Relaxed structures from a DFT study of interstitial H near the interface of Al2O3 on Al0.25Ga0.75N(0001)

They can include metastable forms and reference structures, such as a clean host or a free molecule. Learned potentials proposed many of the starting structures, and made any amorphous part.

A periodic cell (Al142Ga112H9N150O158, net moment 1 μB), relaxed in HSE06:
571
Lattice="11.037 11.47 0 -11.92 11.47 0 -0.3357 -0.4538 23.5157" pbc="T T T"
N -8.433 12.352 0.028
N 3.045 12.357 0.017
N -6.353 14.648 0.048
N 5.132 14.65 0.045
N 2.522 3.999 0.131
N -0.533 4.797 0.123
N -3.64 5.497 0.073
N 0.796 10.093 0.069
N 2.085 15.47 0.119
N -0.974 16.264 0.116
N -4.087 16.964 0.072
N 0.356 21.56 0.068
N 0.353 1.684 0.207
N 4.704 6.291 0.209
N -4.562 8.595 0.191
N 6.912 8.594 0.19
N -0.089 13.153 0.202
N -3.202 13.869 0.159
N 8.278 13.872 0.16
N 4.266 17.761 0.205
N 1.73 7.082 0.287
N -1.442 7.846 0.331
N -7.532 9.33 0.26
N 3.94 9.331 0.255
N -2.37 10.923 0.331
N 9.109 10.922 0.328
N -5.39 11.635 0.325
N 6.089 11.635 0.321
N 1.291 18.553 0.282
N -1.887 19.315 0.328
Al -6.752 12.927 0.737
Al 4.728 12.93 0.728
Ga -9.741 13.648 0.732
Ga 1.738 13.65 0.722
Ga -4.579 15.188 0.691
Ga 6.903 15.191 0.691
Ga -1.006 3.007 0.757
Ga 1.216 5.256 0.813
Ga -1.913 6.002 0.813
Ga -4.944 6.766 0.783
Ga -8.916 10.621 0.765
Ga 2.561 10.626 0.762
Ga -0.528 11.341 0.809
Ga -1.447 14.476 0.751
Ga -7.608 15.936 0.774
Ga 3.876 15.936 0.766
Ga 0.777 16.725 0.801
Ga -2.354 17.471 0.806
Ga -5.39 18.235 0.782
Al 3.043 19.044 0.847
Ga -0.969 22.811 0.807
Al 3.481 7.575 0.851
Ga 0.351 8.354 0.857
Ga -2.816 9.095 0.903
Ga 8.66 9.095 0.898
Al -5.816 9.837 0.867
Al 5.657 9.839 0.862
Al -3.642 12.189 0.885
Al 7.837 12.191 0.882
Ga -0.092 19.822 0.851
N -0.966 2.971 2.71
N 4.311 4.492 2.732
N -4.958 6.8 2.738
N 6.517 6.799 2.736
N 3.395 7.561 2.738
N 5.654 9.893 2.748
N -8.929 10.67 2.724
N 2.547 10.669 2.722
N 10.946 11.374 2.749
N -6.752 12.866 2.679
N 4.726 12.865 2.673
N -9.769 13.64 2.707
N 1.71 13.638 2.696
N -1.408 14.438 2.704
N -4.529 15.197 2.687
N 6.954 15.198 2.691
N 3.873 15.961 2.724
N 2.958 19.032 2.732
N 1.236 5.303 2.765
N -1.87 6.014 2.768
N 0.39 8.307 2.798
N -2.757 9.091 2.819
N 8.72 9.093 2.814
N -5.821 9.892 2.753
N -0.534 11.369 2.751
N -3.683 12.152 2.762
N 7.796 12.155 2.76
N 0.797 16.772 2.753
N -2.312 17.483 2.76
N -0.051 19.779 2.79
Ga -7.613 9.367 3.348
Ga 3.864 9.367 3.348
Al -5.421 11.654 3.342
Al 6.058 11.654 3.337
Al -8.479 12.402 3.341
Al 2.999 12.401 3.335
Ga -0.077 13.165 3.347
Ga -3.191 13.946 3.347
Ga -6.285 14.666 3.325
Ga 5.195 14.664 3.319
Ga 2.108 15.444 3.335
Ga 0.362 1.699 3.357
Ga 2.547 3.977 3.35
Ga -0.532 4.748 3.384
Ga -3.65 5.504 3.359
Ga 4.749 6.285 3.356
Al 1.68 7.045 3.379
Ga -1.413 7.807 3.385
Ga -4.528 8.579 3.407
Ga 6.948 8.58 3.401
Ga 0.806 10.116 3.399
Ga -2.319 10.89 3.394
Ga 9.161 10.893 3.387
Ga 8.291 13.947 3.354
Ga -0.972 16.216 3.371
Ga -4.093 16.974 3.354
Ga 4.309 17.754 3.351
Al 1.241 18.516 3.363
Ga -1.854 19.277 3.374
Ga 0.365 21.589 3.393
N -5.398 11.65 5.243
N 6.083 11.649 5.238
N 0.317 1.724 5.315
N -2.692 2.477 5.314
N 2.549 3.978 5.303
N -0.548 4.707 5.344
N -3.664 5.544 5.313
N -6.68 6.313 5.309
N 4.798 6.315 5.314
N 1.669 7.035 5.278
N -1.441 7.838 5.336
N 6.989 8.563 5.349
N -7.636 9.388 5.299
N 3.841 9.386 5.299
N -10.648 10.133 5.336
N 0.827 10.125 5.344
N -2.305 10.839 5.346
N 9.177 10.845 5.338
N -8.511 12.37 5.258
N 2.967 12.365 5.254
N -0.122 13.184 5.301
N -3.141 13.945 5.303
N -6.272 14.687 5.283
N 5.208 14.682 5.277
N 2.112 15.439 5.284
N -0.986 16.172 5.329
N -4.107 17.015 5.306
N 1.234 18.508 5.256
N -1.879 19.311 5.324
N -4.488 8.562 5.358
Ga 2.1 2.194 5.947
Al -0.971 2.958 5.947
Ga -4.06 3.733 5.916
Ga 4.325 4.508 5.896
Ga -1.871 6.026 5.922
Al -4.945 6.805 5.908
Al 6.536 6.808 5.908
Ga -8.045 7.582 5.911
Ga 3.433 7.582 5.918
Ga 0.35 8.326 5.937
Al -2.742 9.086 5.931
Al 8.736 9.091 5.912
Ga -5.844 9.869 5.913
Ga 5.634 9.87 5.909
Al -8.923 10.634 5.923
Al 2.554 10.63 5.923
Ga -3.633 12.151 5.923
Ga 7.848 12.151 5.923
Ga -6.74 12.903 5.904
Ga 4.738 12.898 5.898
Ga 1.658 13.661 5.939
Al -1.415 14.416 5.921
Ga -4.5 15.207 5.916
Ga 3.883 15.974 5.886
Ga 0.798 16.725 5.921
Ga -2.31 17.495 5.905
Ga -0.081 19.799 5.915
Ga -0.086 -0.08 5.96
Ga 1.227 5.253 5.952
Ga -0.528 11.387 5.96
N 4.282 4.5 7.84
N -4.937 6.806 7.796
N 6.547 6.813 7.797
N -2.72 9.099 7.829
N 8.755 9.112 7.801
N -8.901 10.613 7.824
N 2.573 10.605 7.824
N 4.726 12.915 7.85
N -1.419 14.347 7.818
N 3.842 15.963 7.827
N -2.279 17.48 7.844
N -0.048 -0.05 7.919
N 2.068 2.232 7.927
N -0.971 2.907 7.859
N -4.032 3.7 7.869
N 1.26 5.226 7.93
N -1.852 6.012 7.864
N -8.035 7.623 7.865
N 3.442 7.622 7.872
N 0.356 8.312 7.886
N -5.887 9.878 7.861
N 5.59 9.88 7.856
N -0.494 11.413 7.919
N -3.632 12.175 7.883
N 7.851 12.177 7.883
N -6.751 12.924 7.857
N 1.623 13.696 7.919
N -4.47 15.179 7.872
N 0.846 16.7 7.882
N -0.065 19.791 7.857
Ga -6.713 6.297 8.409
Ga 4.774 6.303 8.42
Ga -4.512 8.617 8.435
Ga 6.973 8.629 8.426
Al -3.161 13.92 8.449
Ga -6.277 14.713 8.446
Ga 5.196 14.704 8.436
Ga -0.969 16.16 8.423
Ga -1.842 19.283 8.448
Al 0.339 1.691 8.541
Al -2.721 2.45 8.459
Al 2.584 3.973 8.483
Ga -0.562 4.719 8.505
Ga -3.63 5.522 8.465
Ga 1.688 7.053 8.508
Ga -1.414 7.793 8.504
Al -7.615 9.379 8.465
Al 3.866 9.379 8.468
Ga -10.658 10.094 8.532
Ga 0.815 10.091 8.533
Ga -2.28 10.887 8.499
Ga 9.203 10.886 8.498
Ga -5.414 11.663 8.499
Ga 6.068 11.662 8.5
Ga -8.515 12.395 8.51
Ga 2.963 12.39 8.503
Al -0.107 13.155 8.535
Al 2.143 15.439 8.47
Ga -4.055 17.005 8.469
Ga 1.247 18.518 8.494
N -2.691 2.473 10.343
N -6.701 6.276 10.329
N 4.793 6.289 10.344
N -3.137 13.943 10.338
N -0.943 16.075 10.34
N 2.67 3.986 10.397
N -3.658 5.537 10.414
N -4.535 8.696 10.37
N 6.953 8.723 10.36
N -7.618 9.413 10.363
N 3.864 9.414 10.367
N 9.225 10.887 10.45
N 5.176 14.739 10.374
N -6.291 14.751 10.39
N 2.235 15.441 10.387
N -4.064 17.035 10.43
N -1.823 19.287 10.369
N 0.316 1.687 10.493
N -0.592 4.701 10.478
N 1.704 7.027 10.482
N -1.41 7.761 10.452
N -10.61 10.048 10.5
N 0.857 10.037 10.499
N -2.265 10.885 10.451
N -5.456 11.675 10.461
N 6.031 11.679 10.463
N -8.539 12.368 10.483
N 2.94 12.356 10.473
N -0.13 13.129 10.495
N 1.26 18.487 10.476
Ga -4.063 3.716 10.915
Ga 1.245 5.201 10.895
Ga 6.534 6.902 10.947
Ga -4.484 15.209 10.907
Ga 0.808 16.65 10.884
Al -1.011 2.934 11.04
Al 4.402 4.573 10.994
Ga -4.969 6.864 10.953
Ga -7.979 7.593 10.962
Ga 3.505 7.599 10.973
Ga -2.728 9.106 10.998
Ga 8.771 9.094 10.981
Al -5.879 9.905 10.982
Al 5.6 9.917 10.999
Ga -6.784 12.99 11.025
Ga 4.694 12.982 11.021
Ga 1.653 13.691 11.044
Al -1.447 14.396 11.025
Al 3.954 16.028 10.981
Ga 2.095 2.234 11.064
Ga 0.348 8.252 11.143
Al -8.914 10.605 11.11
Al 2.559 10.598 11.105
Ga -3.637 12.163 11.052
Ga 7.852 12.159 11.055
Ga -2.207 17.466 11.071
Ga -0.094 19.721 11.136
Ga -1.933 6.012 11.169
Ga -11.966 11.287 11.172
Ga -0.495 11.278 11.177
H -3.648 12.23 12.591
H 7.885 12.191 12.595
O 1.165 4.991 12.728
O -4.876 7.336 12.72
O 6.576 7.444 12.711
O -6.138 9.895 12.724
O 5.303 9.936 12.74
O 0.667 16.425 12.725
O -7.599 7.476 12.765
O 3.854 7.487 12.785
O -2.413 8.954 12.821
O -7.167 13.508 12.849
O 4.312 13.481 12.845
O 6.898 14.842 12.751
O -4.556 14.975 12.788
O -7.178 16.247 12.77
O 4.285 16.226 12.751
O -2.822 20.368 12.813
O -1.065 2.98 12.868
O -8.878 10.795 12.91
O 2.572 10.788 12.901
O -1.525 14.44 12.873
O 1.884 2.427 12.99
O -2.469 6.112 13.005
O 0.237 7.872 13.048
O -0.252 10.718 12.987
O 1.449 13.869 12.98
O -0.676 22.209 12.987
H -4.053 16.855 13.128
O -0.21 19.364 13.059
O -3.361 17.471 13.396
Al -3.322 7.64 13.553
Al -6.242 14.866 13.646
Al 5.253 14.856 13.625
Al 0.082 14.968 13.638
Al -3.828 19.205 13.644
Al -2.715 2.855 13.745
Al 0.519 3.558 13.669
Al -6.155 8.276 13.686
Al 5.282 8.322 13.702
Al 3.988 6.053 13.812
Al 0.838 6.373 13.789
Al -7.305 10.713 13.825
Al -3.154 14.352 13.801
Al 3.526 17.506 13.79
Al 0.319 17.818 13.773
Al -0.909 9.187 13.943
Al 4.135 10.767 13.854
Al -1.324 20.689 13.933
Al -8.59 13.625 13.985
Al 2.901 13.616 13.974
Al 1.131 11.144 14.175
Al -10.338 11.167 14.198
O -0.365 5.364 14.603
O -3.232 12.753 14.62
O 8.253 12.761 14.624
O -0.902 16.889 14.641
O 1.929 17.632 14.624
O 2.408 6.173 14.666
O -4.515 8.55 14.749
Al -2.146 5.708 14.793
O 6.937 8.588 14.814
O -6.387 11.86 14.811
O 5.117 11.872 14.836
O 3.71 14.985 14.843
O -6.39 6.765 14.91
O 5.121 6.793 14.91
O -7.229 9.293 14.863
O 4.215 9.322 14.879
O -7.779 14.992 14.862
O -2.449 3.958 15.05
O -1.887 7.606 14.989
O 2.685 12.132 14.977
O -8.832 12.164 15.004
O 0.434 0.808 15.068
O 0.739 9.651 15.125
O -2.003 10.197 15.109
O 9.469 10.203 15.095
O 0.005 12.279 15.051
O -5.242 14.367 15.086
O 6.251 14.388 15.087
Al -2.676 17.187 15.061
O -2.413 19.08 15.052
O 0.292 21.133 15.135
O -2.94 15.411 15.159
Al -1.75 11.917 15.25
Al 9.722 11.925 15.264
O 0.839 3.353 15.406
Al -4.881 12.535 15.425
Al 6.612 12.568 15.447
O 0.379 14.834 15.38
O -3.96 5.852 15.521
Al -3.469 9.53 15.83
O -4.461 17.293 15.839
Al 8.019 9.565 15.877
Al -4.978 7.23 16.001
Al 6.475 7.262 16.078
Al -3.973 4.143 16.181
Al -0.129 4.738 16.331
Al -4.491 15.543 16.293
Al -0.546 16.217 16.326
Al 2.338 6.347 16.436
O -4.21 10.998 16.393
O 7.293 11.043 16.422
Al -7.414 12.213 16.357
Al 4.086 12.227 16.366
Al 1.915 17.817 16.398
Al 0.546 1.929 16.567
Al -7.455 9.022 16.552
Al 4.001 9.04 16.57
Al 0.105 13.406 16.552
Al -7.61 15.304 16.614
Al 3.916 15.329 16.583
O -8.974 8.101 16.718
O 2.493 8.101 16.739
O -1.171 1.279 16.792
O -1.743 5.69 16.817
Al 0.972 9.114 16.775
O -1.607 12.76 16.768
Al 0.538 20.58 16.782
O 0.725 6.136 16.887
Al -1.842 7.469 16.913
O -2.161 17.191 16.895
O 0.319 17.593 16.897
O -3.499 8.169 16.977
O -5.767 12.79 17.027
O 5.713 12.815 17.049
Al -2.313 18.982 16.99
O 7.963 8.239 17.052
O 3.372 13.736 17.133
O -6.175 7.938 17.218
O -8.121 13.708 17.156
O 5.492 15.888 17.232
O 3.251 5.111 17.301
O 5.266 7.951 17.252
O -0.686 8.779 17.303
O -7.53 10.651 17.297
O 3.946 10.668 17.311
O -6.044 15.779 17.308
O 2.835 16.588 17.275
O -1.122 20.262 17.333
O -0.212 3.41 17.557
O -0.646 14.886 17.551
O -2.989 3.703 17.667
O -3.434 15.163 17.733
Al -4.753 11.742 17.921
Al 6.723 11.77 17.947
Al -1.87 2.386 17.961
O -10.425 12.795 18.015
O 1.063 12.797 17.989
Al -2.301 13.849 17.955
O -9.917 9.802 18.37
O 1.551 9.808 18.362
Al -2.404 5.243 18.561
O -3.427 12.559 18.636
Al -2.863 16.709 18.598
O 8.042 12.586 18.669
Al -8.666 13.695 18.839
Al 2.824 13.71 18.815
O -1.762 7.111 18.861
Al -6.417 7.582 18.942
O -2.209 18.614 18.913
Al 5.038 7.584 18.977
Al -1.207 9.213 18.977
Al -1.642 20.692 19.02
O -5.58 10.702 19.084
O 5.897 10.707 19.091
Al -10.401 11.381 19.114
Al 1.072 11.391 19.1
Al -6.063 15.996 19.112
Al 5.443 16.015 19.053
O 2.094 3.59 19.224
O -2.802 10.015 19.226
O 8.681 10.036 19.244
Al -7.4 10.565 19.215
Al 4.077 10.576 19.225
O -0.641 10.926 19.185
O 1.66 15.066 19.209
Al 2.478 16.696 19.237
O -1.077 22.401 19.213
Al 0.268 3.364 19.343
Al 2.903 5.22 19.259
O 4.624 5.916 19.322
O -7.741 8.729 19.263
O 3.72 8.74 19.28
Al -0.169 14.84 19.337
O 4.201 17.389 19.301
O 1.672 6.567 19.366
O 1.237 18.036 19.371
O -0.931 2.068 19.491
O -0.843 4.843 19.499
Al 1.924 8.373 19.532
O -8.532 11.984 19.479
O 2.944 12 19.473
O -1.364 13.531 19.482
O 4.342 14.663 19.531
O -1.287 16.318 19.511
Al 1.502 19.837 19.537
O -3.957 5.117 19.578
Al -2.081 11.861 19.572
Al 9.398 11.87 19.581
O -7.163 14.642 19.576
O -4.417 16.595 19.6
Al -0.197 6.573 19.694
Al -4.379 9.603 19.731
Al 7.102 9.601 19.725
Al -0.628 18.049 19.709
O -4.996 8.014 19.811
O 6.476 8.014 19.817
O 0.103 8.429 19.957
O -0.317 19.903 19.977
O -10.338 11.115 21.032
O 1.131 11.127 21.021
O 0.532 3.528 21.226
O 3.022 5.036 21.187
O -7.498 10.527 21.196
O 3.97 10.533 21.194
O -5.219 13.474 21.237
O 6.263 13.473 21.229
O 0.099 15.001 21.217
O 2.597 16.508 21.172
O -2.644 11.998 21.294
O 8.838 12.002 21.305
O -9.428 8.584 21.356
O 2.03 8.591 21.352
O -8.543 13.659 21.447
O 2.956 13.674 21.429
Al -6.716 14.311 21.445
Al 4.775 14.326 21.423
O -6.148 16.144 21.423
O 5.342 16.149 21.425
O -2.555 3.768 21.483
Al -3.899 5.044 21.518
O -0.678 6.286 21.459
O -4.255 9.673 21.501
O 7.22 9.673 21.499
O -2.998 15.236 21.482
Al -4.347 16.513 21.531
O -1.114 17.758 21.468
O -3.472 6.842 21.61
O -6.663 7.556 21.603
O 4.804 7.556 21.599
O -1.466 9.197 21.631
Al 0.461 9.523 21.636
Al -8.747 11.834 21.562
Al 2.729 11.848 21.552
O -3.919 18.312 21.616
O -1.91 20.664 21.622
Al 0.032 20.982 21.638
Al -0.899 4.466 21.722
Al -1.338 15.934 21.713
Al 2.222 3.55 21.763
Al -4.864 7.99 21.761
Al 6.609 7.992 21.762
Al -3.602 13.509 21.781
Al 7.879 13.511 21.781
Al 1.792 15.027 21.751
Al 4.448 5.809 21.857
Al -7.81 8.921 21.911
Al 3.653 8.924 21.904
Al 4.018 17.281 21.853
Al -1.862 7.459 22.021
Al -2.744 10.394 22.028
Al 8.733 10.393 22.023
Al -2.307 18.928 22.017
H 0.012 1.211 22.703
H -0.431 12.676 22.699
H 1.363 6.651 22.784
H -5.699 11.161 22.817
H 5.782 11.161 22.813
H 0.926 18.124 22.779
